Relaxed structures: Im-3m Cs(100) on Fm-3m YSe(100)

4 cells of Cs(100) on 9 of YSe(100), with [010] along [011]; the film is strained by −1.1% and −1.1% in the plane and −0.1% along its normal. The learned potential PET-MAD placed the film on the substrate, for up to three pairs of terminations. DFT then relaxed up to 6 Å on each side of the interface, with the rest of the substrate held and the rest of the film rigid, and the same atoms of each slab alone.

The interface (Cs16Se45Y45), relaxed in r2SCAN+rVV10:
106
Lattice="12.1796 0 0 0 12.1796 0 0 0 38.4" pbc="T T F"
Se 2.03 2.028 7.035
Se 6.09 2.028 7.035
Se 10.15 2.028 7.035
Se 2.03 6.088 7.035
Se 6.09 6.088 7.035
Se 10.15 6.088 7.035
Se 2.03 10.147 7.035
Se 6.09 10.147 7.035
Se 10.15 10.147 7.035
Y 0 4.057 7.432
Y 4.059 4.057 7.432
Y 8.119 4.057 7.432
Y 0 8.117 7.432
Y 4.059 8.117 7.432
Y 8.119 8.117 7.432
Y 0 12.177 7.432
Y 4.059 12.177 7.432
Y 8.119 12.177 7.432
Y 2.03 2.024 10.009
Y 6.09 2.024 10.009
Y 10.15 2.024 10.009
Y 2.03 6.083 10.009
Y 6.09 6.083 10.009
Y 10.15 6.083 10.009
Y 2.03 10.143 10.009
Y 6.09 10.143 10.009
Y 10.15 10.143 10.009
Se -0.001 4.055 10.155
Se 4.059 4.055 10.155
Se 8.119 4.055 10.155
Se -0.001 8.115 10.155
Se 4.059 8.115 10.155
Se 8.119 8.115 10.155
Se -0.001 12.175 10.155
Se 4.059 12.175 10.155
Se 8.119 12.175 10.155
Y 0 0 12.947
Y 4.06 0 12.947
Y 8.12 0 12.947
Se 2.03 2.03 12.947
Se 6.09 2.03 12.947
Se 10.15 2.03 12.947
Y 0 4.06 12.947
Y 4.06 4.06 12.947
Y 8.12 4.06 12.947
Se 2.03 6.09 12.947
Se 6.09 6.09 12.947
Se 10.15 6.09 12.947
Y 0 8.12 12.947
Y 4.06 8.12 12.947
Y 8.12 8.12 12.947
Se 2.03 10.15 12.947
Se 6.09 10.15 12.947
Se 10.15 10.15 12.947
Se 0.002 0.002 15.697
Se 4.062 0.001 15.728
Se 8.122 0.002 15.699
Se 0.002 4.062 15.697
Se 4.062 4.064 15.729
Se 8.122 4.062 15.699
Se 0.004 8.122 15.727
Se 4.062 8.122 15.745
Se 8.12 8.122 15.729
Y 2.038 2.032 16.04
Y 6.087 2.032 16.042
Y 10.152 2.032 16.016
Y 2.03 6.09 16.01
Y 6.094 6.09 16.012
Y 10.152 6.097 16.041
Y 10.152 10.146 16.041
Y 2.03 10.155 16.011
Y 6.094 10.154 16.012
Y 8.147 0.027 18.42
Y 12.16 0.027 18.416
Y 8.148 4.041 18.42
Y 12.16 4.039 18.417
Y 4.061 0.035 18.481
Y 4.06 4.033 18.481
Y 4.061 8.123 18.507
Y 8.154 8.123 18.483
Y 12.152 8.125 18.478
Se 10.154 2.033 19.022
Se 2.018 6.08 18.974
Se 6.106 6.08 18.976
Se 2.018 10.168 18.975
Se 6.106 10.167 18.976
Se 2.005 2.033 19.058
Se 6.12 2.035 19.062
Se 10.156 6.067 19.059
Se 10.154 10.181 19.059
Cs 7.112 4.965 22.213
Cs 0.873 5.072 22.199
Cs 0.871 11.211 22.194
Cs 7.126 11.258 22.216
Cs 4.003 8.134 24.971
Cs 3.977 2.042 25.169
Cs 10.072 8.13 25.175
Cs 10.102 2.046 25.408
Cs 0.949 5.091 28.293
Cs 7.038 5.091 28.293
Cs 0.949 11.181 28.293
Cs 7.038 11.181 28.293
Cs 4.018 2.044 31.482
Cs 10.108 2.044 31.482
Cs 4.018 8.133 31.482
Cs 10.108 8.133 31.482

The strained slab of Im-3m Cs(100) alone (Cs16), relaxed in r2SCAN+rVV10:
16
Lattice="12.1796 0 0 0 12.1796 0 0 0 23.04" pbc="T T F"
Cs 0.97 5.09 6.8
Cs 7.064 5.085 6.799
Cs 0.97 11.179 6.791
Cs 7.06 11.173 6.792
Cs 3.986 2.049 9.97
Cs 10.072 2.046 10.009
Cs 3.987 8.14 9.954
Cs 10.075 8.143 9.963
Cs 0.941 5.1 13.061
Cs 7.03 5.1 13.061
Cs 0.941 11.19 13.061
Cs 7.03 11.19 13.061
Cs 4.01 2.053 16.249
Cs 10.1 2.053 16.249
Cs 4.01 8.143 16.249
Cs 10.1 8.143 16.249
